Relaxed surfaces of LaAgC2O6 (Pmc21)

Miller indices refer to the conventional cell with roughly a = 5.2 Å, b = 6.5 Å, c = 7.3 Å. A slab's termination, or an adsorbate's site, needn't be the most stable one. Unless it was free, the lattice is the bulk crystal's, which may come from another functional.

A (010) slab (4 Ag, 8 C, 4 La and 24 O atoms), relaxed in r2SCAN+rVV10:
40
Lattice="5.137 0 0 0 7.38 0 0 0 28.0071" pbc="T T F"
C 2.569 1.113 7.903
O 1.447 1.719 7.9
O 3.69 1.719 7.9
O 2.569 7.171 7.954
La 0 7.259 8.436
O 0 5.022 9.223
C 0 4.34 10.286
Ag 2.569 2.264 10.457
O 1.096 0.391 10.654
O 4.041 0.391 10.654
Ag 2.569 5.874 10.828
O 1.092 4.007 10.896
O 4.045 4.007 10.896
C 0 0.647 11.292
O 0 1.164 12.46
O 2.569 3.143 13.148
La 0 3.677 13.176
O 1.436 5.83 13.248
O 3.701 5.83 13.248
C 2.569 6.136 13.782
C 2.569 2.446 14.225
O 1.436 2.14 14.759
O 3.701 2.14 14.759
La 0 7.367 14.831
O 2.569 6.833 14.859
O 0 4.854 15.547
C 0 4.337 16.715
O 1.092 0.317 17.111
O 4.045 0.317 17.111
Ag 2.569 2.184 17.179
O 1.096 4.081 17.353
O 4.041 4.081 17.353
Ag 2.569 5.954 17.551
C 0 0.65 17.721
O 0 1.332 18.784
La 0 3.569 19.571
O 2.569 3.481 20.053
C 2.569 4.803 20.104
O 1.447 5.409 20.107
O 3.69 5.409 20.107

A (010) slab (6 Ag, 12 C, 6 La and 36 O atoms), relaxed in r2SCAN+rVV10 with the first 30 atoms held:
60
Lattice="5.137 0 0 0 7.38 0 0 0 34.4302" pbc="T T F"
O 2.569 3.105 13.171
La 0 3.621 13.173
O 1.436 5.767 13.243
O 3.701 5.767 13.243
C 2.569 6.079 13.764
C 2.569 2.389 14.243
O 1.436 2.077 14.765
O 3.701 2.077 14.765
O 2.569 6.795 14.836
La 0 7.311 14.834
O 0 4.781 15.513
C 0 4.207 16.664
O 1.091 0.241 17.143
O 4.046 0.241 17.143
Ag 2.569 2.059 17.223
Ag 2.569 5.749 17.207
O 1.091 3.931 17.287
O 4.046 3.931 17.287
C 0 0.517 17.766
O 0 1.091 18.917
O 2.569 3.105 19.594
La 0 3.621 19.596
O 1.436 5.767 19.666
O 3.701 5.767 19.666
C 2.569 6.079 20.187
C 2.569 2.389 20.666
O 1.436 2.077 21.188
O 3.701 2.077 21.188
O 2.569 6.795 21.259
La 0 7.311 21.257
C 2.569 1.061 7.925
O 1.447 1.667 7.924
O 3.69 1.667 7.924
O 2.569 7.118 7.97
La 0 7.202 8.442
O 0 4.961 9.218
C 0 4.277 10.28
Ag 2.569 2.188 10.509
O 1.096 0.32 10.664
O 4.041 0.32 10.664
Ag 2.569 5.802 10.802
O 1.093 3.944 10.89
O 4.044 3.944 10.89
C 0 0.576 11.302
O 0 1.097 12.468
O 0 4.787 21.962
C 0 4.266 23.129
O 1.093 0.254 23.54
O 4.044 0.254 23.54
Ag 2.569 2.112 23.628
O 1.096 4.01 23.766
O 4.041 4.01 23.766
Ag 2.569 5.878 23.921
C 0 0.587 24.15
O 0 1.271 25.212
La 0 3.512 25.988
O 2.569 3.428 26.461
C 2.569 4.751 26.505
O 1.447 5.357 26.506
O 3.69 5.357 26.506
